Relaxed structures: P21/m TaS3(10-1) on Im-3m W(110)

2 cells of TaS3(10-1) on 15 of W(110), with [010] along [3-3-1]; the film is strained by +3.5% and +2.2% in the plane and −1.5% along its normal. The learned potential PET-MAD placed the film on the substrate, for up to three pairs of terminations. DFT then relaxed up to 6 Å on each side of the interface, with the rest of the substrate held and the rest of the film rigid, and the same atoms of each slab alone.

The interface (72 S, 24 Ta and 90 W atoms), relaxed in r2SCAN+rVV10:
186
Lattice="-6.3832 2.5792 0 -2.7356 -15.4751 0 0 0 43.2" pbc="T T F"
W -4.559 -14.183 7.274
W -8.206 -11.604 7.274
W -5.47 -11.604 7.274
W -2.735 -11.604 7.274
W -6.382 -9.024 7.274
W -3.647 -9.024 7.274
W -7.294 -6.445 7.274
W -4.559 -6.445 7.274
W -1.823 -6.445 7.274
W -5.47 -3.866 7.274
W -2.735 -3.866 7.274
W -6.382 -1.287 7.274
W -3.647 -1.287 7.274
W -0.911 -1.287 7.274
W -4.559 1.292 7.274
W -9.118 -12.895 9.425
W -6.382 -12.895 9.425
W -3.646 -12.895 9.425
W -7.294 -10.315 9.425
W -4.558 -10.315 9.425
W -8.206 -7.736 9.425
W -5.47 -7.736 9.425
W -2.734 -7.736 9.425
W -6.382 -5.157 9.425
W -3.646 -5.157 9.425
W -7.294 -2.578 9.425
W -4.558 -2.578 9.425
W -1.823 -2.578 9.425
W -5.47 0.001 9.425
W -2.734 0.001 9.425
W -4.559 -14.185 11.653
W -8.207 -11.606 11.653
W -5.471 -11.606 11.653
W -2.736 -11.606 11.653
W -6.383 -9.027 11.653
W -3.647 -9.027 11.653
W -7.295 -6.448 11.653
W -4.559 -6.448 11.653
W -1.824 -6.448 11.653
W -5.471 -3.869 11.653
W -2.736 -3.869 11.653
W -6.383 -1.29 11.653
W -3.647 -1.29 11.653
W -0.912 -1.29 11.653
W -4.559 1.29 11.653
W -6.379 -12.9 13.891
W -3.644 -12.901 13.881
W -7.292 -10.313 13.882
W -4.562 -10.312 13.885
W -8.199 -7.734 13.891
W -5.472 -7.732 13.897
W -2.747 -7.741 13.896
W -6.373 -5.161 13.887
W -3.646 -5.156 13.888
W -0.912 -5.157 13.881
W -4.553 -2.572 13.89
W -1.824 -2.571 13.896
W -5.464 0.007 13.895
W -2.726 0 13.892
W -6.378 2.577 13.899
W -4.552 -14.195 16.144
W -8.187 -11.614 16.113
W -5.473 -11.609 16.096
W -2.751 -11.588 16.067
W -6.355 -9.036 16.141
W -3.657 -9.018 16.13
W -1.828 -6.476 16.062
W -7.29 -6.449 16.135
W -5.463 -3.901 16.117
W -2.743 -3.853 16.119
W -6.379 -1.268 16.084
W -4.535 1.263 16.147
W -4.573 -6.45 16.188
W -3.643 -1.275 16.161
W -0.893 -1.287 16.161
W -7.286 -2.639 18.103
W -3.627 -12.864 18.213
W -1.844 -10.335 18.195
W -4.625 -2.514 18.201
W -9.021 -12.929 18.289
W -6.397 -12.861 18.332
W -7.296 -10.312 18.283
W -4.594 -10.361 18.422
W -5.431 -7.727 18.377
W -2.633 -7.636 18.422
W -3.61 -5.136 18.376
W -1.782 -2.597 18.369
W -2.706 -0.036 18.513
W -6.355 -5.168 18.62
W -5.443 0.039 18.592
S -3.792 -14.396 19.977
S -3.392 -3.306 20.017
S -3.987 -8.677 20.148
S -6.839 -1.537 20.065
S -7.112 -7.147 20.208
S -2.882 -6.029 20.532
S -8.042 -9.925 20.613
S -6.334 -12.812 20.812
S -4.877 -11.223 20.774
S -5.99 -4.342 20.873
S -5.671 0.824 20.997
S -2.773 -0.57 21.055
Ta -1.722 -7.907 21.522
Ta -5.109 -6.563 21.501
Ta -1.636 -2.661 21.642
Ta -4.894 -1.545 21.591
Ta -3.26 -12.326 22.378
Ta -6.847 -10.885 22.386
S -2.615 -9.878 22.893
S -5.831 -8.563 22.905
S -3.668 -3.299 22.968
S -6.927 -1.981 22.976
S -4.428 -14.202 23.332
S -3.283 -6.873 23.284
S -7.71 -12.916 23.419
S -6.435 -5.546 23.411
S -1.132 -1.742 24.023
S -4.357 -0.507 23.969
S -4.986 -11.296 24.056
S -8.155 -9.947 24.234
Ta -4.087 -8.844 24.71
Ta -7.279 -7.555 24.71
Ta -2.86 -14.838 25.224
Ta -6.052 -13.548 25.224
Ta -3.235 -2.362 25.272
Ta -6.427 -1.073 25.272
S -2.327 -4.685 25.752
S -5.518 -3.396 25.752
S -2.034 -8.373 26.113
S -5.226 -7.083 26.113
S -2.315 -0.157 26.288
S -5.506 1.133 26.288
S -3.96 -12.995 26.434
S -7.152 -11.706 26.434
S -2.822 -10.279 26.366
S -6.014 -8.99 26.366
S -1.732 -3.25 27.106
S -4.924 -1.96 27.106
S -1.251 -6.491 28.682
S -4.442 -5.201 28.682
S -4.942 -10.931 29.349
S -8.133 -9.641 29.349
S -2.9 -14.933 29.415
S -6.092 -13.643 29.415
S -3.858 -8.296 29.497
S -7.05 -7.007 29.497
S -0.943 -1.369 29.673
S -4.134 -0.08 29.673
S -3.85 -3.766 30.035
S -7.042 -2.477 30.035
Ta -2.94 -6.09 30.515
Ta -6.131 -4.801 30.515
Ta -2.854 -10.378 30.563
Ta -6.046 -9.088 30.563
Ta -2.083 0.394 31.072
Ta -5.275 1.684 31.072
S -3.85 -12.749 31.725
S -7.042 -11.46 31.725
S -1.806 -7.877 31.832
S -4.998 -6.588 31.832
S -2.97 -1.753 32.193
S -6.161 -0.464 32.193
S -4.479 -9.773 32.422
S -7.67 -8.483 32.422
S -2.456 -4.951 32.777
S -5.648 -3.661 32.777
S -0.414 -0.075 32.869
S -3.606 1.214 32.869
Ta -5.376 -11.935 33.522
Ta -8.568 -10.646 33.522
Ta -1.321 -6.729 34.099
Ta -4.512 -5.439 34.099
Ta -1.398 -2.433 34.062
Ta -4.59 -1.144 34.062
S -3.595 -7.748 34.63
S -6.786 -6.458 34.63
S -3.321 -11.447 34.919
S -6.513 -10.158 34.919
S -3.589 -3.227 35.092
S -6.781 -1.937 35.092
S -4.101 -13.362 35.195
S -7.293 -12.073 35.195
S -2.502 -0.593 35.262
S -5.694 0.696 35.262
S -2.99 -6.283 35.944
S -6.181 -4.993 35.944

The strained slab of P21/m TaS3(10-1) alone (72 S and 24 Ta atoms), relaxed in r2SCAN+rVV10:
96
Lattice="-6.3832 2.5792 0 -2.7356 -15.4751 0 0 0 30.24" pbc="T T F"
S -3.159 -2.206 7.063
S -6.35 -0.916 7.063
S -4.771 -10.561 7.807
S -7.963 -9.272 7.807
S -3.647 -7.876 7.752
S -6.838 -6.586 7.751
S -2.55 -5.245 7.917
S -5.741 -3.955 7.917
S -5.554 -12.482 8.074
S -8.746 -11.193 8.074
S -2.555 -0.726 8.365
S -5.746 0.564 8.365
Ta -1.639 -3.045 8.915
Ta -4.83 -1.756 8.915
Ta -1.552 -7.326 8.966
Ta -4.744 -6.036 8.967
Ta -3.497 -11.995 9.479
Ta -6.689 -10.705 9.479
S -2.533 -9.672 10.137
S -5.725 -8.383 10.137
S -3.689 -3.523 10.242
S -6.881 -2.233 10.242
S -4.399 -14.163 10.586
S -7.591 -12.874 10.586
S -3.169 -6.707 10.826
S -6.36 -5.417 10.825
S -1.148 -1.878 11.174
S -4.339 -0.588 11.174
S -5.026 -11.186 11.276
S -8.217 -9.896 11.276
Ta -4.058 -8.857 11.936
Ta -7.25 -7.567 11.936
Ta -2.831 -14.85 12.449
Ta -6.023 -13.56 12.449
Ta -3.206 -2.375 12.497
Ta -6.398 -1.085 12.497
S -2.297 -4.697 12.978
S -5.489 -3.408 12.978
S -2.005 -8.385 13.338
S -5.197 -7.096 13.338
S -2.286 -0.169 13.513
S -5.477 1.121 13.513
S -2.793 -10.292 13.591
S -5.984 -9.002 13.591
S -3.931 -13.008 13.659
S -7.123 -11.718 13.659
S -1.703 -3.262 14.331
S -4.894 -1.972 14.331
S -1.222 -6.503 15.907
S -4.413 -5.214 15.907
S -2.871 -14.945 16.64
S -6.063 -13.656 16.64
S -4.913 -10.943 16.575
S -8.104 -9.653 16.575
S -3.829 -8.309 16.722
S -7.021 -7.019 16.722
S -0.913 -1.382 16.898
S -4.105 -0.092 16.898
S -3.821 -3.779 17.26
S -7.013 -2.489 17.26
Ta -2.911 -6.103 17.74
Ta -6.102 -4.813 17.74
Ta -2.825 -10.39 17.788
Ta -6.017 -9.101 17.788
Ta -2.054 0.382 18.297
Ta -5.246 1.672 18.297
S -3.821 -12.761 18.95
S -7.013 -11.472 18.95
S -1.777 -7.89 19.058
S -4.969 -6.6 19.058
S -2.94 -1.766 19.418
S -6.132 -0.476 19.418
S -4.45 -9.785 19.648
S -7.641 -8.495 19.648
S -2.427 -4.963 20.003
S -5.619 -3.673 20.003
S -0.385 -0.088 20.095
S -3.577 1.202 20.095
Ta -5.347 -11.947 20.747
Ta -8.539 -10.658 20.747
Ta -1.291 -6.741 21.324
Ta -4.483 -5.451 21.324
Ta -1.369 -2.446 21.288
Ta -4.561 -1.156 21.288
S -3.565 -7.76 21.855
S -6.757 -6.471 21.855
S -3.292 -11.46 22.144
S -6.484 -10.17 22.144
S -3.56 -3.239 22.317
S -6.752 -1.95 22.317
S -4.072 -13.375 22.42
S -7.264 -12.085 22.42
S -2.473 -0.606 22.487
S -5.664 0.684 22.487
S -2.961 -6.295 23.17
S -6.152 -5.006 23.17
